Relaxed structures: P63/mmc Nb4AlC3(0001) on C2/c Bi2Se3O10(110)

15 cells of Nb4AlC3(0001) on 2 of Bi2Se3O10(110), with [11-20] along [1-12]; the film is strained by +2.9% and −0.2% in the plane and −0.9% along its normal. The learned potential PET-MAD placed the film on the substrate, for up to three pairs of terminations. DFT then relaxed up to 6 Å on each side of the interface, with the rest of the substrate held and the rest of the film rigid, and the same atoms of each slab alone.

The interface (15 Al, 24 Bi, 45 C, 60 Nb, 120 O and 36 Se atoms), relaxed in r2SCAN+rVV10:
300
Lattice="4.9895 8.1587 0 -11.0677 8.1587 0 0 0 44.8" pbc="T T F"
O -1.883 3.969 6.689
O -4.922 12.128 6.689
Se -0.945 5.338 7.112
Se -3.984 13.496 7.112
O 0.618 4.829 7.308
O -2.421 12.988 7.308
O -4.752 4.721 7.968
O -7.791 12.88 7.968
Se -5.075 6.401 8.121
Se 2.954 6.401 8.121
O -9.153 8.04 8.462
O -1.125 8.04 8.462
O -6.527 8.93 8.461
O 1.502 8.93 8.461
Bi -3.015 3.434 8.566
O -3.564 6.995 8.554
Bi -6.054 11.593 8.566
O -6.603 15.153 8.554
O -1.405 5.194 8.849
O -4.445 13.353 8.849
O -0.912 2.332 9.246
Se -7.992 8.956 9.187
Se 0.036 8.956 9.187
O -3.951 10.491 9.246
O -8.399 10.561 9.194
O -0.371 10.561 9.194
O -5.968 6.279 9.608
O 2.061 6.279 9.608
Bi 1.12 4.25 9.763
Bi -1.919 12.408 9.763
Bi -2.169 6.79 10.278
Bi -5.208 14.948 10.278
O -3.29 4.762 10.567
O -6.329 12.921 10.567
O -8.043 8.4 10.748
O -0.014 8.4 10.748
Se -1.027 1.764 10.801
Se -4.066 9.923 10.801
O -3.909 8.288 10.927
O 4.119 8.288 10.927
O -0.056 5.457 11.35
O -3.095 13.616 11.35
O -2.549 2.007 11.384
O -5.588 10.165 11.384
O 0.163 2.527 11.624
O -2.877 10.686 11.624
O -5.617 4.169 11.671
O 2.411 4.169 11.671
Se -4.022 4.433 12.11
Se -7.061 12.592 12.11
Bi -6.23 7.69 12.189
Bi 1.799 7.69 12.189
O -4.122 6.107 12.628
O -7.161 14.266 12.628
Se -0.033 4.947 13.026
O -9.845 8.015 13.035
O -1.816 8.015 13.035
Se -3.072 13.106 13.026
O -1.692 5.171 13.342
O -4.731 13.33 13.342
O -7.426 9.191 13.35
O 0.603 9.191 13.35
O -7.301 6.347 13.657
O 0.728 6.347 13.657
Se -9.084 9.415 13.666
Se -1.056 9.415 13.666
O -4.996 8.256 14.064
O 3.033 8.256 14.064
Bi -2.931 6.66 14.482
Bi -5.97 14.819 14.482
Se -2.031 1.76 14.652
Se -5.07 9.919 14.652
O -0.372 1.884 15.019
O -3.677 4.234 14.994
O -3.411 10.043 15.019
O -6.716 12.392 14.994
O 1.613 3.772 15.23
O -1.426 11.931 15.23
O -9.01 8.916 15.358
O -0.981 8.916 15.358
Se -5.046 4.407 15.905
O -1.118 5.97 15.947
Se -8.085 12.566 15.905
O -4.157 14.129 15.947
O -5.132 6.05 16.103
O 2.897 6.05 16.103
O -5.831 9.608 16.157
O 2.198 9.608 16.157
Bi -6.946 7.642 16.405
Bi 1.083 7.642 16.405
Bi 0.867 1.933 16.894
Bi -2.172 10.092 16.894
O -3.287 8.125 17.142
O 4.742 8.125 17.142
O -0.946 3.525 17.195
O -3.985 11.684 17.195
Se -1.032 5.168 17.394
O -8 11.764 17.351
O 0.029 11.764 17.351
Se -4.071 13.326 17.394
O -8.136 8.818 17.941
O -0.108 8.818 17.941
O -7.691 5.803 18.069
O 0.337 5.803 18.069
O -2.401 5.341 18.304
O -5.706 7.691 18.279
O 2.323 7.691 18.279
O -5.44 13.5 18.304
Se -4.047 7.815 18.646
Se 3.981 7.815 18.646
Bi -3.147 2.915 18.817
Bi -6.186 11.073 18.817
O -1.083 1.319 19.234
O -4.122 9.478 19.234
O 1.223 3.228 19.641
Se -8.062 8.318 19.633
Se -0.033 8.318 19.633
O -1.816 11.387 19.641
O -9.72 8.542 19.948
O -1.692 8.542 19.948
O -4.387 4.404 19.957
O -7.426 12.563 19.957
Se -6.045 4.628 20.272
Se 1.983 4.628 20.272
O -7.301 9.718 20.264
O 0.728 9.718 20.264
O -1.956 3.468 20.671
O -4.996 11.627 20.671
Bi -3.005 10.095 21.018
Bi 0.136 1.813 21.105
Se -2.252 5.083 21.3
O -3.736 7.708 21.557
Se -4.876 13.11 21.618
O 4.385 7.583 21.68
O -0.655 5.481 21.794
O -6.422 7.25 21.824
O 1.682 7.108 21.852
O -0.915 12.296 21.909
O 1.896 4.141 21.994
O -3.374 12.524 22.223
Se -5.061 7.781 22.534
O -9.001 9.371 22.498
Se 3.023 7.757 22.603
O -3.05 4.698 22.744
O 2.889 9.385 22.758
O -5.974 12.798 22.828
O -5.101 9.435 22.89
Bi 0.784 10.969 23.052
Bi 0.788 5.412 23.401
Bi -6.895 10.805 23.362
O -8.986 6.803 23.458
Se -9.035 8.377 23.835
Bi -1.974 13.221 23.834
O -4.822 6.93 23.926
O 3.03 6.948 24.047
O -0.462 8.288 24.207
O -0.473 3.743 24.251
O -0.847 11.473 24.313
O -10.416 8.784 24.64
O -7.68 8.861 24.681
O -8.578 11.955 24.747
O -2.957 2.856 24.884
O -3.698 12.68 25.091
Se -1.323 2.71 25.317
O -5.899 11.13 25.293
Se -4.176 11.133 25.649
Se -0.566 8.326 25.815
Bi -4.187 8.094 26.114
Bi 4.36 7.608 26.308
O -1.973 9.11 26.444
Se -8.517 11.866 26.407
O -0.572 6.796 26.466
O 0.7 9.118 26.562
Se -4.551 4.136 26.665
O 1.428 2.38 26.93
O 1.326 4.9 26.908
O -2.439 5.467 27.468
O -5.859 7.161 27.45
O -5.615 12.71 27.553
O -2.513 12.768 27.562
Nb -4.088 6.276 28.439
Nb 0.578 3.55 28.538
Nb -4.058 11.74 28.45
Nb -2.638 3.721 28.556
Nb -7.366 6.347 28.6
Nb -0.998 6.327 28.579
Nb 2.231 6.264 28.624
Nb -5.748 8.962 28.629
Nb -9.048 9.077 28.578
Nb -2.523 9.057 28.613
Nb -0.911 11.827 28.639
Nb -5.618 14.425 28.624
Nb -1.104 0.897 28.692
Nb 0.722 9.096 28.657
Nb -7.133 11.812 28.658
C 0.583 5.422 29.731
C 2.269 8.124 29.743
C -0.898 8.156 29.727
C -8.927 10.858 29.745
C -1.052 2.737 29.751
C -5.814 5.432 29.782
C -4.141 8.14 29.756
C -10.563 8.194 29.803
C -7.432 8.182 29.758
C -2.502 10.837 29.776
C -5.664 10.857 29.786
C 0.753 10.856 29.767
C -7.261 13.599 29.781
C -4.037 13.573 29.793
C -2.572 5.411 29.912
Nb 2.207 4.533 31.042
Nb -2.531 7.261 31.032
Nb -7.316 9.967 31.012
Nb -4.123 9.991 31.04
Nb 0.547 1.832 31.062
Nb -4.224 4.498 31.067
Nb -0.966 4.524 31.052
Nb -8.963 7.295 31.07
Nb -5.783 7.254 31.053
Nb 0.68 7.265 31.063
Nb 3.881 7.254 31.055
Nb -0.918 9.963 31.055
Nb 2.322 9.985 31.067
Nb -2.506 12.645 31.066
Nb -5.657 12.671 31.078
C -1.076 0.908 32.404
C -2.635 3.625 32.394
C 0.594 3.634 32.402
C -7.387 6.349 32.389
C 2.242 6.341 32.391
C -4.175 6.351 32.376
C -0.958 6.351 32.397
C -8.942 9.066 32.395
C -5.732 9.058 32.391
C -2.514 9.055 32.398
C 0.704 9.063 32.398
C -7.285 11.785 32.4
C -4.079 11.773 32.403
C -0.843 11.783 32.397
C -5.608 14.511 32.394
Nb -1.037 2.725 33.706
Nb -5.797 5.444 33.706
Nb -2.586 5.444 33.706
Nb 0.626 5.444 33.706
Nb -10.557 8.164 33.706
Nb -7.345 8.164 33.706
Nb -4.134 8.164 33.706
Nb -0.922 8.164 33.706
Nb 2.289 8.164 33.706
Nb -8.894 10.883 33.706
Nb -5.682 10.883 33.706
Nb -2.471 10.883 33.706
Nb 0.741 10.883 33.706
Nb -7.23 13.603 33.706
Nb -4.019 13.603 33.706
C 0.551 1.822 34.999
C -4.208 4.542 34.999
C -0.997 4.542 34.999
C 2.215 4.542 34.999
C -8.968 7.261 34.999
C -5.757 7.261 34.999
C -2.545 7.261 34.999
C 0.666 7.261 34.999
C 3.878 7.261 34.999
C -7.305 9.981 34.999
C -4.093 9.981 34.999
C -0.882 9.981 34.999
C 2.329 9.981 34.999
C -5.642 12.7 34.999
C -2.43 12.7 34.999
Nb -1.069 0.922 36.157
Nb -2.617 3.641 36.157
Nb 0.594 3.641 36.157
Nb -7.377 6.361 36.157
Nb -4.165 6.361 36.157
Nb -0.954 6.361 36.157
Nb 2.258 6.361 36.157
Nb -8.925 9.081 36.157
Nb -5.714 9.081 36.157
Nb -2.502 9.081 36.157
Nb 0.709 9.081 36.157
Nb -7.262 11.8 36.157
Nb -4.05 11.8 36.157
Nb -0.839 11.8 36.157
Nb -5.599 14.52 36.157
Al -1.016 2.749 38.347
Al -5.776 5.468 38.347
Al -2.565 5.468 38.347
Al 0.647 5.468 38.347
Al -10.536 8.188 38.347
Al -7.324 8.188 38.347
Al -4.113 8.188 38.347
Al -0.901 8.188 38.347
Al 2.31 8.188 38.347
Al -8.873 10.908 38.347
Al -5.661 10.908 38.347
Al -2.45 10.908 38.347
Al 0.762 10.908 38.347
Al -7.209 13.627 38.347
Al -3.998 13.627 38.347

The strained slab of P63/mmc Nb4AlC3(0001) alone (15 Al, 45 C and 60 Nb atoms), relaxed in r2SCAN+rVV10:
120
Lattice="4.9895 8.1587 0 -11.0677 8.1587 0 0 0 23.04" pbc="T T F"
Nb -2.737 3.384 6.666
Nb 0.474 3.384 6.666
Nb -7.497 6.103 6.666
Nb -4.285 6.103 6.666
Nb -1.074 6.103 6.666
Nb 2.138 6.103 6.666
Nb -9.045 8.823 6.666
Nb -5.834 8.823 6.666
Nb -2.622 8.823 6.666
Nb 0.589 8.823 6.666
Nb 3.801 8.823 6.666
Nb -7.382 11.543 6.666
Nb -4.17 11.543 6.666
Nb -0.959 11.543 6.666
Nb -5.719 14.262 6.666
C -1.146 2.482 7.773
C -5.906 5.201 7.773
C -2.694 5.201 7.773
C 0.517 5.201 7.773
C -10.665 7.921 7.773
C -7.454 7.921 7.773
C -4.243 7.921 7.773
C -1.031 7.921 7.773
C 2.18 7.921 7.773
C -9.002 10.64 7.773
C -5.791 10.64 7.773
C -2.579 10.64 7.773
C 0.632 10.64 7.773
C -7.339 13.36 7.773
C -4.128 13.36 7.773
Nb 0.446 1.579 9.089
Nb -4.314 4.298 9.089
Nb -1.103 4.298 9.089
Nb 2.109 4.298 9.089
Nb -9.074 7.018 9.089
Nb -5.863 7.018 9.089
Nb -2.651 7.018 9.089
Nb 0.56 7.018 9.089
Nb 3.772 7.018 9.089
Nb -7.411 9.737 9.089
Nb -4.199 9.737 9.089
Nb -0.988 9.737 9.089
Nb 2.224 9.737 9.089
Nb -5.748 12.457 9.089
Nb -2.536 12.457 9.089
C -2.722 3.399 10.425
C 0.49 3.399 10.425
C -7.481 6.118 10.425
C -4.27 6.118 10.425
C -1.058 6.118 10.425
C 2.153 6.118 10.425
C -9.03 8.838 10.425
C -5.818 8.838 10.425
C -2.607 8.838 10.425
C 0.605 8.838 10.425
C 3.816 8.838 10.425
C -7.366 11.558 10.425
C -4.155 11.558 10.425
C -0.944 11.558 10.425
C -5.703 14.277 10.425
Nb -1.129 2.499 11.734
Nb -5.889 5.218 11.734
Nb -2.677 5.218 11.734
Nb 0.534 5.218 11.734
Nb -10.649 7.938 11.734
Nb -7.437 7.938 11.734
Nb -4.226 7.938 11.734
Nb -1.014 7.938 11.734
Nb 2.197 7.938 11.734
Nb -8.985 10.657 11.734
Nb -5.774 10.657 11.734
Nb -2.563 10.657 11.734
Nb 0.649 10.657 11.734
Nb -7.322 13.377 11.734
Nb -4.111 13.377 11.734
C 0.459 1.596 13.027
C -4.3 4.316 13.027
C -1.089 4.316 13.027
C 2.123 4.316 13.027
C -9.06 7.035 13.027
C -5.849 7.035 13.027
C -2.637 7.035 13.027
C 0.574 7.035 13.027
C 3.786 7.035 13.027
C -7.397 9.755 13.027
C -4.185 9.755 13.027
C -0.974 9.755 13.027
C 2.237 9.755 13.027
C -5.734 12.474 13.027
C -2.522 12.474 13.027
Nb -2.709 3.415 14.185
Nb 0.503 3.415 14.185
Nb -7.469 6.135 14.185
Nb -4.257 6.135 14.185
Nb -1.046 6.135 14.185
Nb 2.166 6.135 14.185
Nb -9.017 8.854 14.185
Nb -5.806 8.854 14.185
Nb -2.594 8.854 14.185
Nb 0.617 8.854 14.185
Nb 3.829 8.854 14.185
Nb -7.354 11.574 14.185
Nb -4.142 11.574 14.185
Nb -0.931 11.574 14.185
Nb -5.691 14.294 14.185
Al -1.108 2.523 16.375
Al -5.868 5.242 16.375
Al -2.656 5.242 16.375
Al 0.555 5.242 16.375
Al -10.628 7.962 16.375
Al -7.416 7.962 16.375
Al -4.205 7.962 16.375
Al -0.993 7.962 16.375
Al 2.218 7.962 16.375
Al -8.964 10.681 16.375
Al -5.753 10.681 16.375
Al -2.542 10.681 16.375
Al 0.67 10.681 16.375
Al -7.301 13.401 16.375
Al -4.09 13.401 16.375

The interface (15 Al, 24 Bi, 45 C, 60 Nb, 120 O and 36 Se atoms), relaxed in r2SCAN+rVV10:
300
Lattice="4.9895 8.1587 0 -11.0677 8.1587 0 0 0 44.8" pbc="T T F"
O -1.883 3.969 6.747
O -4.922 12.128 6.747
Se -0.945 5.338 7.17
Se -3.984 13.496 7.17
O 0.618 4.829 7.366
O -2.421 12.988 7.366
O -4.752 4.721 8.025
O -7.791 12.88 8.025
Se -5.075 6.401 8.179
Se 2.954 6.401 8.179
O -9.153 8.04 8.52
O -1.125 8.04 8.52
O -6.527 8.93 8.519
O 1.502 8.93 8.519
Bi -3.015 3.434 8.623
O -3.564 6.995 8.612
Bi -6.054 11.593 8.623
O -6.603 15.153 8.612
O -1.405 5.194 8.907
O -4.445 13.353 8.907
Se -7.992 8.956 9.245
Se 0.036 8.956 9.245
O -0.912 2.332 9.304
O -3.951 10.491 9.304
O -8.399 10.561 9.252
O -0.371 10.561 9.252
O -5.968 6.279 9.665
O 2.061 6.279 9.665
Bi 1.12 4.25 9.82
Bi -1.919 12.408 9.82
Bi -2.169 6.79 10.336
Bi -5.208 14.948 10.336
O -3.29 4.762 10.625
O -6.329 12.921 10.625
O -8.043 8.4 10.806
O -0.014 8.4 10.806
Se -1.027 1.764 10.859
Se -4.066 9.923 10.859
O -3.909 8.288 10.985
O 4.119 8.288 10.985
O -2.549 2.007 11.442
O -0.056 5.457 11.408
O -5.588 10.165 11.442
O -3.095 13.616 11.408
O 0.163 2.527 11.681
O -5.617 4.169 11.729
O 2.411 4.169 11.729
O -2.877 10.686 11.681
Se -4.022 4.433 12.167
Bi -6.23 7.69 12.247
Bi 1.799 7.69 12.247
Se -7.061 12.592 12.167
O -4.122 6.107 12.686
O -7.161 14.266 12.686
Se -0.033 4.947 13.084
O -9.845 8.015 13.093
O -1.816 8.015 13.093
Se -3.072 13.106 13.084
O -1.692 5.171 13.4
O -7.426 9.191 13.408
O 0.603 9.191 13.408
O -4.731 13.33 13.4
O -7.301 6.347 13.715
O 0.728 6.347 13.715
Se -9.084 9.415 13.724
Se -1.056 9.415 13.724
O -4.996 8.256 14.122
O 3.033 8.256 14.122
Bi -2.931 6.66 14.539
Bi -5.97 14.819 14.539
Se -2.031 1.76 14.71
Se -5.07 9.919 14.71
O -0.372 1.884 15.077
O -3.677 4.234 15.052
O -3.411 10.043 15.077
O -6.716 12.392 15.052
O 1.613 3.772 15.287
O -1.426 11.931 15.287
O -9.01 8.916 15.416
O -0.981 8.916 15.416
Se -5.046 4.407 15.962
O -1.118 5.97 16.005
Se -8.085 12.566 15.962
O -4.157 14.129 16.005
O -5.132 6.05 16.161
O 2.897 6.05 16.161
O -5.831 9.608 16.214
O 2.198 9.608 16.214
Bi -6.946 7.642 16.462
Bi 1.083 7.642 16.462
Bi 0.867 1.933 16.952
Bi -2.172 10.092 16.952
O -3.287 8.125 17.2
O 4.742 8.125 17.2
O -0.946 3.525 17.253
O -3.985 11.684 17.253
O -8 11.764 17.409
O 0.029 11.764 17.409
Se -1.032 5.168 17.452
Se -4.071 13.326 17.452
O -8.136 8.818 17.998
O -0.108 8.818 17.998
O -7.691 5.803 18.127
O 0.337 5.803 18.127
O -5.706 7.691 18.337
O 2.323 7.691 18.337
O -2.401 5.341 18.362
O -5.44 13.5 18.362
Se -4.047 7.815 18.704
Se 3.981 7.815 18.704
Bi -3.147 2.915 18.875
Bi -6.186 11.073 18.875
O -1.083 1.319 19.292
O -4.122 9.478 19.292
O 1.223 3.228 19.699
Se -8.062 8.318 19.691
Se -0.033 8.318 19.691
O -1.816 11.387 19.699
O -4.387 4.404 20.015
O -9.72 8.542 20.006
O -1.692 8.542 20.006
O -7.426 12.563 20.015
Se -6.045 4.628 20.33
Se 1.983 4.628 20.33
O -7.301 9.718 20.322
O 0.728 9.718 20.322
O -1.956 3.468 20.728
O -4.996 11.627 20.728
Bi -2.931 10.022 21.146
Bi 0.159 1.836 21.161
Se -2.025 5.12 21.317
Se -5.101 13.308 21.294
O -0.376 5.154 21.738
O 4.321 7.707 21.667
O -3.433 13.466 21.704
O 1.625 7.248 21.932
O -3.634 7.621 21.926
O 2.054 4.154 22.012
O -1.022 12.298 22.017
O -6.331 7.198 22.064
O -9.046 9.254 22.525
O -2.918 4.795 22.726
Se 3 7.852 22.652
O -1.158 9.289 22.669
Se -5.013 7.861 22.792
O -5.069 9.516 22.85
O -5.849 13.052 22.765
O 2.901 9.497 22.861
Bi 1.015 11 22.897
Bi -6.879 11.047 23.106
Bi 0.952 5.456 23.511
Bi -2.312 13.531 23.565
O -0.985 6.799 23.808
O -3.404 11.676 24.028
O -8.98 7 24.084
O 3.115 7.028 24.054
Se -1.087 8.418 24.071
Se -8.954 8.65 24.074
O -0.502 3.855 24.244
O -5.049 7.209 24.325
O -0.516 11.664 24.512
O -8.381 12.083 24.519
O -7.472 9.199 24.579
O 0.266 8.957 24.82
O -2.914 3.071 24.886
O -2.488 8.55 24.954
O -10.166 9.26 24.98
O -5.758 11.312 25.038
Se -1.34 3.176 25.504
Se -4.136 11.141 25.479
Bi -3.277 6.416 25.664
Se -0.073 11.161 26.081
Se -8.316 11.583 26.155
O -3.805 12.54 26.528
Bi -6.487 15.538 26.512
O -1.707 4.562 26.612
O 1.304 4.23 26.694
O -5.085 4.677 26.713
O -1.583 10.593 26.715
O -7.177 12.728 26.756
Al -3.619 7.416 28.319
Al -3.534 12.617 28.326
Al -1.845 4.402 28.412
Al -0.203 7.428 28.429
Al 2.553 7.426 28.392
Al -9.496 7.482 28.376
Al -0.442 1.306 28.47
Al 1.152 4.458 28.479
Al -5.292 4.763 28.499
Al -6.715 7.492 28.454
Al -5.209 9.876 28.509
Al 1.369 9.876 28.526
Al -1.74 10.099 28.454
Al -6.663 12.573 28.453
Al -8.141 9.858 28.58
Nb -1.912 6.404 30.548
Nb -6.553 14.601 30.503
Nb -0.368 3.625 30.584
Nb -3.59 3.668 30.562
Nb -8.311 6.396 30.607
Nb -5.123 6.441 30.6
Nb 1.28 6.373 30.621
Nb -3.456 9.122 30.584
Nb -8.218 11.811 30.609
Nb -5.022 11.826 30.579
Nb -1.811 11.852 30.576
Nb -9.847 9.095 30.672
Nb -0.257 9.11 30.662
Nb 2.928 9.085 30.681
Nb -6.656 9.099 30.755
C -2.004 2.773 31.793
C 1.222 2.769 31.815
C -6.731 5.495 31.792
C -3.529 5.491 31.761
C -0.346 5.472 31.767
C 2.91 5.497 31.764
C -5.047 8.216 31.842
C -1.88 8.197 31.789
C 1.316 8.187 31.835
C 4.555 8.198 31.811
C -6.624 10.948 31.83
C -3.426 10.935 31.786
C -0.215 10.946 31.791
C -4.985 13.662 31.752
C -8.296 8.178 31.855
Nb -0.408 1.869 33.09
Nb -5.158 4.587 33.063
Nb -1.949 4.586 33.051
Nb 1.249 4.579 33.072
Nb -6.712 7.291 33.12
Nb -3.487 7.309 33.072
Nb -0.293 7.293 33.091
Nb 2.922 7.295 33.088
Nb -8.268 10.03 33.118
Nb -5.029 10.039 33.1
Nb -1.841 10.032 33.077
Nb 1.369 10.031 33.097
Nb -3.382 12.743 33.067
Nb -6.594 12.756 33.057
Nb -4.937 15.454 33.081
C -3.566 3.684 34.41
C -0.355 3.685 34.41
C -8.326 6.404 34.41
C -5.115 6.404 34.41
C -1.903 6.404 34.41
C 1.308 6.404 34.41
C -9.874 9.124 34.41
C -6.663 9.124 34.41
C -3.451 9.124 34.41
C -0.24 9.124 34.41
C 2.971 9.124 34.41
C -8.211 11.843 34.41
C -5 11.843 34.41
C -1.788 11.843 34.41
C -6.548 14.563 34.41
Nb -1.97 2.785 35.696
Nb 1.241 2.784 35.696
Nb -6.73 5.504 35.696
Nb -3.519 5.504 35.696
Nb -0.307 5.504 35.696
Nb 2.904 5.504 35.696
Nb -8.278 8.224 35.696
Nb -5.067 8.224 35.696
Nb -1.856 8.224 35.696
Nb 1.356 8.224 35.696
Nb 4.567 8.224 35.696
Nb -6.615 10.943 35.696
Nb -3.404 10.943 35.696
Nb -0.192 10.943 35.696
Nb -4.952 13.663 35.696
C -0.38 1.884 37.051
C -5.14 4.604 37.051
C -1.928 4.604 37.051
C 1.283 4.604 37.051
C -9.9 7.323 37.051
C -6.688 7.323 37.051
C -3.477 7.323 37.051
C -0.265 7.323 37.051
C 2.946 7.323 37.051
C -8.236 10.043 37.051
C -5.025 10.043 37.051
C -1.813 10.043 37.051
C 1.398 10.043 37.051
C -6.573 12.762 37.051
C -3.362 12.762 37.051
Nb -3.547 3.702 38.146
Nb -0.336 3.702 38.146
Nb -8.307 6.422 38.146
Nb -5.096 6.422 38.146
Nb -1.884 6.422 38.146
Nb 1.327 6.422 38.146
Nb -9.855 9.142 38.146
Nb -6.644 9.142 38.146
Nb -3.432 9.142 38.146
Nb -0.221 9.142 38.146
Nb 2.99 9.142 38.146
Nb -8.192 11.861 38.146
Nb -4.981 11.861 38.146
Nb -1.769 11.861 38.146
Nb -6.529 14.581 38.146

The strained slab of P63/mmc Nb4AlC3(0001) alone (15 Al, 45 C and 60 Nb atoms), relaxed in r2SCAN+rVV10:
120
Lattice="4.9895 8.1587 0 -11.0677 8.1587 0 0 0 23.04" pbc="T T F"
Al -0.369 1.873 6.639
Al -5.129 4.593 6.639
Al -1.917 4.593 6.639
Al 1.294 4.593 6.639
Al -9.889 7.312 6.639
Al -6.677 7.312 6.639
Al -3.466 7.312 6.639
Al -0.254 7.312 6.639
Al 2.957 7.312 6.639
Al -8.225 10.032 6.639
Al -5.014 10.032 6.639
Al -1.803 10.032 6.639
Al 1.409 10.032 6.639
Al -6.562 12.752 6.639
Al -3.351 12.752 6.639
Nb -3.528 3.697 8.84
Nb -0.317 3.697 8.84
Nb -8.288 6.417 8.84
Nb -5.077 6.417 8.84
Nb -1.865 6.417 8.84
Nb 1.346 6.417 8.84
Nb -9.836 9.136 8.84
Nb -6.625 9.136 8.84
Nb -3.413 9.136 8.84
Nb -0.202 9.136 8.84
Nb 3.01 9.136 8.84
Nb -8.173 11.856 8.84
Nb -4.962 11.856 8.84
Nb -1.75 11.856 8.84
Nb -6.51 14.576 8.84
C -1.941 2.795 10.031
C 1.271 2.795 10.031
C -6.701 5.514 10.031
C -3.489 5.514 10.031
C -0.278 5.514 10.031
C 2.934 5.514 10.031
C -8.249 8.234 10.031
C -5.037 8.234 10.031
C -1.826 8.234 10.031
C 1.386 8.234 10.031
C 4.597 8.234 10.031
C -6.586 10.953 10.031
C -3.374 10.953 10.031
C -0.163 10.953 10.031
C -4.922 13.673 10.031
Nb -0.354 1.892 11.317
Nb -5.114 4.612 11.317
Nb -1.902 4.612 11.317
Nb 1.309 4.612 11.317
Nb -9.873 7.331 11.317
Nb -6.662 7.331 11.317
Nb -3.45 7.331 11.317
Nb -0.239 7.331 11.317
Nb 2.973 7.331 11.317
Nb -8.21 10.051 11.317
Nb -4.999 10.051 11.317
Nb -1.787 10.051 11.317
Nb 1.424 10.051 11.317
Nb -6.547 12.77 11.317
Nb -3.335 12.77 11.317
C -3.521 3.711 12.641
C -0.31 3.711 12.641
C -8.281 6.43 12.641
C -5.07 6.43 12.641
C -1.858 6.43 12.641
C 1.353 6.43 12.641
C -9.829 9.15 12.641
C -6.618 9.15 12.641
C -3.407 9.15 12.641
C -0.195 9.15 12.641
C 3.016 9.15 12.641
C -8.166 11.87 12.641
C -4.955 11.87 12.641
C -1.743 11.87 12.641
C -6.503 14.589 12.641
Nb -1.926 2.811 13.927
Nb 1.286 2.811 13.927
Nb -6.685 5.53 13.927
Nb -3.474 5.53 13.927
Nb -0.262 5.53 13.927
Nb 2.949 5.531 13.927
Nb -8.233 8.25 13.927
Nb -5.022 8.25 13.927
Nb -1.811 8.25 13.927
Nb 1.401 8.25 13.927
Nb 4.612 8.25 13.927
Nb -6.57 10.97 13.927
Nb -3.359 10.97 13.927
Nb -0.147 10.97 13.927
Nb -4.907 13.689 13.927
C -0.335 1.911 15.282
C -5.095 4.63 15.282
C -1.883 4.63 15.282
C 1.328 4.63 15.282
C -9.855 7.35 15.282
C -6.643 7.35 15.282
C -3.432 7.35 15.282
C -0.22 7.35 15.282
C 2.991 7.35 15.282
C -8.191 10.069 15.282
C -4.98 10.069 15.282
C -1.769 10.069 15.282
C 1.443 10.069 15.282
C -6.528 12.789 15.282
C -3.317 12.789 15.282
Nb -3.502 3.729 16.377
Nb -0.291 3.729 16.377
Nb -8.262 6.448 16.377
Nb -5.051 6.448 16.377
Nb -1.839 6.448 16.377
Nb 1.372 6.448 16.377
Nb -9.81 9.168 16.377
Nb -6.599 9.168 16.377
Nb -3.388 9.168 16.377
Nb -0.176 9.168 16.377
Nb 3.035 9.168 16.377
Nb -8.147 11.887 16.377
Nb -4.936 11.888 16.377
Nb -1.724 11.888 16.377
Nb -6.484 14.607 16.377
